Relaxed structures from a DFT study of a free-standing (111) film of 3 cation layers cut from cubic (Fm-3m) HfO2; bare

They can include metastable forms, forms that only their symmetry keeps from distorting, and reference structures, such as a clean host or a free molecule. Many lattices were held, and may come from another functional. Learned potentials proposed many of the starting structures, and made any amorphous part.

A film (12 Hf and 24 O atoms), relaxed in r2SCAN+rVV10:
36
Lattice="7.1274 0 0 3.5637 6.1725 0 0 0 21.5" pbc="T T F"
O 1.856 1.128 6.993
O 7.202 4.213 6.993
O 5.232 1.018 7.145
O 3.449 4.104 7.144
Hf 3.507 2.079 7.824
Hf 8.853 5.166 7.823
Hf 7.122 2.108 7.89
Hf 5.34 5.194 7.89
O 0.096 0.109 8.509
O 5.44 3.196 8.509
O 8.773 3.063 8.689
O 6.991 6.149 8.688
O 3.629 2.149 9.917
O 8.973 5.236 9.917
O 6.973 2.023 10.09
O 5.192 5.109 10.091
Hf 7.068 0.021 10.723
Hf 5.287 3.107 10.723
Hf 3.533 0.037 10.777
Hf 8.879 3.124 10.777
O 1.846 1.121 11.409
O 7.192 4.207 11.409
O 5.192 0.995 11.583
O 3.409 4.081 11.583
O 0.047 0.08 12.812
O 5.392 3.168 12.812
O 8.725 3.035 12.991
O 6.942 6.121 12.99
Hf 1.698 1.036 13.61
Hf 7.044 4.122 13.61
Hf 5.313 1.065 13.676
Hf 3.531 4.151 13.676
O 3.588 2.126 14.355
O 8.933 5.213 14.355
O 6.963 2.016 14.506
O 5.182 5.102 14.507

A film (12 Hf and 24 O atoms), relaxed in r2SCAN+rVV10 with its symmetry held:
36
Lattice="7.1274 0 0 3.5637 6.1725 0 0 0 21.3" pbc="T T F"
O 1.782 1.029 6.991
O 5.346 1.029 6.991
O 3.564 4.115 6.991
O 7.127 4.115 6.991
Hf 3.564 2.057 7.778
Hf 7.127 2.057 7.778
Hf 5.346 5.144 7.778
Hf 8.909 5.144 7.778
O 0 0 8.504
O 3.564 0 8.504
O 1.782 3.086 8.504
O 5.346 3.086 8.504
O 3.564 2.057 9.915
O 7.127 2.057 9.915
O 5.346 5.144 9.915
O 8.909 5.144 9.915
Hf 0 0 10.65
Hf 3.564 0 10.65
Hf 1.782 3.086 10.65
Hf 5.346 3.086 10.65
O 1.782 1.029 11.385
O 5.346 1.029 11.385
O 3.564 4.115 11.385
O 7.127 4.115 11.385
O 0 0 12.796
O 3.564 0 12.796
O 1.782 3.086 12.796
O 5.346 3.086 12.796
Hf 1.782 1.029 13.522
Hf 5.346 1.029 13.522
Hf 3.564 4.115 13.522
Hf 7.127 4.115 13.522
O 3.564 2.057 14.309
O 7.127 2.057 14.309
O 5.346 5.144 14.309
O 8.909 5.144 14.309

A film (12 Hf and 24 O atoms), relaxed in r2SCAN+rVV10:
36
Lattice="7.1274 0 0 3.5637 6.1725 0 0 0 21.5" pbc="T T F"
O 5.463 1.101 6.988
O 3.683 4.189 6.994
O 1.714 0.99 7.143
O 7.055 4.08 7.142
Hf 7.113 2.053 7.824
Hf 5.334 5.14 7.821
Hf 3.601 2.081 7.89
Hf 8.947 5.169 7.889
O 3.706 0.085 8.513
O 1.919 3.169 8.505
O 5.255 3.032 8.688
O 10.596 6.127 8.688
O 7.237 2.124 9.92
O 5.452 5.209 9.914
O 3.452 1.999 10.091
O 8.801 5.081 10.092
Hf 8.894 3.081 10.724
Hf 7.112 6.166 10.726
Hf 0.013 0.011 10.777
Hf 5.358 3.098 10.777
O 5.452 1.094 11.408
O 3.674 4.182 11.412
O 1.674 0.963 11.586
O 7.014 4.058 11.585
O 3.657 0.054 12.817
O 1.871 3.139 12.811
O 5.205 3.006 12.993
O 10.547 6.096 12.993
Hf 5.306 1.011 13.612
Hf 3.522 4.095 13.613
Hf 1.792 1.038 13.68
Hf 7.138 4.124 13.68
O 7.197 2.1 14.36
O 5.413 5.186 14.359
O 3.441 1.992 14.51
O 8.791 5.07 14.512
